Relaxed structures from a DFT study of one Cr atom on free-standing pristine monolayer 1T-HfS2

They can include metastable forms and reference structures, such as a clean host or a free molecule. Learned potentials proposed many of the starting structures, and made any amorphous part.

A slab (CrHf16S32, net moment 2 μB), relaxed in r2SCAN+rVV10:
49
Lattice="14.5334 0 0 -7.2667 12.5863 0 0 0 17" pbc="T T F"
S 8.173 8.872 6.434
S -4.506 12.085 6.434
S 6.318 12.085 6.434
S 0.906 2.618 6.493
S 4.567 2.63 6.518
S 8.173 2.623 6.538
S 11.779 2.63 6.518
S 6.364 5.742 6.518
S 9.982 5.742 6.518
S -0.915 5.767 6.52
S 2.728 5.767 6.521
S -2.731 8.919 6.493
S 0.907 8.922 6.52
S 4.544 8.918 6.494
S -0.891 12.083 6.518
S 2.704 12.083 6.518
Hf 8.173 11.014 7.692
Hf 2.75 1.594 7.911
Hf 13.596 1.595 7.911
Hf 0.906 4.72 7.949
Hf 6.352 7.833 7.912
Hf 9.993 7.834 7.911
Hf -0.913 7.869 7.95
Hf -2.696 11.029 7.912
Hf 4.509 11.029 7.912
Hf 6.362 1.578 7.987
Hf 9.984 1.577 7.987
Hf -2.723 4.723 7.965
Hf 4.535 4.723 7.965
Hf 8.173 4.715 7.987
Hf 2.725 7.87 7.95
Hf 0.906 11.008 7.965
S 0.906 0.514 9.346
S -4.555 9.971 9.346
S 6.367 9.971 9.347
S 4.512 0.509 9.396
S 8.173 0.519 9.417
S 11.834 0.51 9.396
S -0.909 3.661 9.385
S 2.721 3.661 9.385
S 6.35 3.675 9.417
S 9.996 3.675 9.417
S -2.736 6.825 9.385
S 0.906 6.818 9.395
S 4.549 6.825 9.385
S 8.173 6.85 9.396
S -0.921 9.97 9.386
S 2.733 9.97 9.386
Cr -6.361 11.015 10.567

A slab (CrHf16S32, net moment 2 μB), relaxed in r2SCAN+rVV10:
49
Lattice="14.5334 0 0 -7.2667 12.5863 0 0 0 17" pbc="T T F"
S 4.544 2.577 6.628
S 8.171 2.583 6.635
S 11.8 2.567 6.62
S -0.916 5.726 6.603
S 2.727 5.729 6.619
S 6.362 5.728 6.613
S 9.976 5.728 6.615
S -2.729 8.872 6.628
S 0.903 8.868 6.633
S 4.54 8.871 6.633
S 8.168 8.856 6.619
S -4.544 12.021 6.599
S -0.916 12.019 6.63
S 2.723 12.019 6.624
S 6.344 12.024 6.607
S 0.898 2.569 6.666
Hf 2.761 1.507 8.029
Hf 0.905 4.723 8.011
Hf 4.584 4.704 8.037
Hf 11.778 4.692 8.029
Hf 8.171 10.947 8.021
Hf 6.37 1.527 8.066
Hf 9.989 1.535 8.06
Hf 13.592 1.512 8.056
Hf 8.183 4.676 8.081
Hf -0.92 7.832 8.072
Hf 2.726 7.84 8.069
Hf 6.36 7.838 8.077
Hf 9.994 7.831 8.073
Hf -2.731 10.96 8.071
Hf 0.908 10.975 8.057
Hf 4.546 10.968 8.062
S 0.916 0.411 9.532
S 4.535 0.488 9.506
S 8.175 0.481 9.504
S 11.81 0.485 9.514
S 6.353 3.633 9.505
S 9.996 3.633 9.512
S -0.96 3.675 9.538
S 2.767 3.66 9.539
S -2.728 6.774 9.498
S 0.908 6.767 9.501
S 4.541 6.773 9.499
S 8.175 6.779 9.505
S -4.548 9.923 9.503
S -0.91 9.923 9.51
S 2.724 9.924 9.506
S 6.364 9.926 9.51
Cr 0.896 2.57 10.401

A slab (CrHf16S32, net moment 2 μB), relaxed in r2SCAN+rVV10:
49
Lattice="14.5334 0 0 -7.2667 12.5863 0 0 0 17" pbc="T T F"
S 0.91 2.621 6.603
S 4.556 2.625 6.617
S 8.169 2.626 6.614
S 11.806 2.626 6.627
S -0.906 5.764 6.633
S 2.725 5.769 6.629
S 6.363 5.756 6.617
S 9.99 5.767 6.634
S -2.725 8.915 6.624
S 0.914 8.916 6.633
S 4.544 8.914 6.603
S 8.188 8.918 6.614
S -4.538 12.049 6.613
S -0.908 12.064 6.634
S 2.721 12.063 6.625
S 6.369 12.057 6.665
Hf -0.908 1.619 8.022
Hf 2.745 1.583 8.026
Hf 9.942 1.602 8.038
Hf 6.36 7.843 8.027
Hf 4.502 10.99 8.019
Hf 6.341 1.571 8.078
Hf -2.729 4.737 8.069
Hf 0.919 4.724 8.075
Hf 4.534 4.724 8.073
Hf 8.168 4.735 8.078
Hf -0.913 7.869 8.058
Hf 2.726 7.855 8.075
Hf 9.984 7.867 8.059
Hf -6.331 10.998 8.061
Hf -2.73 11.02 8.059
Hf 0.891 11.008 8.069
S 4.534 0.529 9.512
S 8.175 0.529 9.501
S 0.96 0.572 9.536
S 11.761 0.551 9.54
S -0.913 3.664 9.505
S 2.726 3.67 9.502
S 6.354 3.674 9.504
S 9.987 3.669 9.502
S -2.727 6.821 9.504
S 0.905 6.819 9.511
S 4.543 6.818 9.501
S 8.167 6.822 9.512
S 6.342 9.896 9.536
S -4.547 9.967 9.516
S -0.913 9.964 9.505
S 2.729 9.972 9.505
Cr 6.372 12.055 10.397

A slab (CrHf16S32, net moment 2 μB), relaxed in r2SCAN+rVV10:
49
Lattice="14.5334 0 0 -7.2667 12.5863 0 0 0 17" pbc="T T F"
S 6.426 11.878 6.726
S 4.568 8.77 6.78
S 8.219 8.828 6.822
S 2.743 12.037 6.819
S 8.199 2.575 6.914
S 6.401 5.634 6.895
S 10.037 5.72 6.942
S -2.673 8.893 6.877
S 0.936 8.874 6.855
S -0.874 12.046 6.888
S -4.514 12.076 6.888
S 4.531 2.557 6.957
S -0.861 5.738 6.981
S 2.722 5.655 6.956
S 0.796 2.548 7.135
S 12.076 2.567 7.661
Hf 4.635 10.887 8.131
Cr 13.779 1.097 8.316
Hf 9.879 1.434 8.294
Hf 2.776 7.818 8.307
Hf 6.406 7.777 8.261
Hf -4.539 7.906 8.294
Hf 0.946 10.944 8.293
Hf -2.723 11.003 8.292
Hf 8.165 10.968 8.254
Hf 2.647 1.521 8.432
Hf 6.318 1.526 8.356
Hf 4.572 4.651 8.382
Hf 8.201 4.678 8.388
Hf -2.693 4.974 8.444
Hf -0.849 7.9 8.353
Hf 0.955 4.685 8.469
S 4.594 6.786 9.748
S -4.513 9.94 9.731
S 2.794 9.914 9.678
S 6.38 9.862 9.675
S 11.922 0.18 9.805
S 0.926 0.357 9.831
S 4.583 0.455 9.805
S 8.224 0.451 9.81
S 6.398 3.607 9.818
S 8.205 6.801 9.757
S 0.976 6.896 9.788
S -0.862 9.983 9.758
S 2.779 3.619 9.869
S 9.98 3.632 9.925
S -2.717 6.969 9.864
Hf 12.128 2.531 10.206
S -0.76 4.214 10.274

A slab (CrHf16S32, net moment 2 μB), relaxed in r2SCAN+rVV10:
49
Lattice="14.5334 0 0 -7.2667 12.5863 0 0 0 17" pbc="T T F"
Cr -0.883 1.557 6.433
S 4.559 2.601 7.612
S 8.212 2.6 7.613
S -0.882 5.72 7.602
S 2.743 5.746 7.614
S 10.027 5.744 7.612
S 6.386 5.751 7.602
S -2.703 8.894 7.579
S 0.941 8.895 7.582
S 4.569 8.909 7.613
S 8.2 8.909 7.611
S -4.542 12.061 7.6
S -0.881 12.052 7.581
S 2.779 12.061 7.603
S 0.923 2.598 7.652
S 11.846 2.598 7.654
S 6.383 12.058 7.653
Hf 6.385 1.562 9.034
Hf 4.565 4.701 9.048
Hf 8.203 4.702 9.05
Hf -4.519 7.848 9.03
Hf 2.756 7.848 9.036
Hf 6.383 7.85 9.049
Hf -0.882 7.857 9.011
Hf -2.693 10.994 9.008
Hf 0.929 10.992 9.012
Hf 2.783 1.543 9.084
Hf 9.986 1.542 9.087
Hf -2.704 4.737 9.085
Hf 0.939 4.738 9.085
Hf -6.305 10.973 9.083
Hf 4.541 10.975 9.087
Hf -0.882 1.556 9.31
S 4.587 0.486 10.479
S 8.181 0.487 10.481
S 6.384 3.648 10.478
S 2.748 3.651 10.504
S 10.022 3.652 10.505
S -2.692 6.829 10.478
S 0.926 6.827 10.482
S 4.564 6.803 10.478
S 8.207 6.803 10.476
S -4.488 9.939 10.477
S -0.883 9.947 10.461
S 2.723 9.94 10.482
S 6.386 9.952 10.504
S 0.974 0.483 10.562
S 11.796 0.485 10.566
S -0.883 3.7 10.564
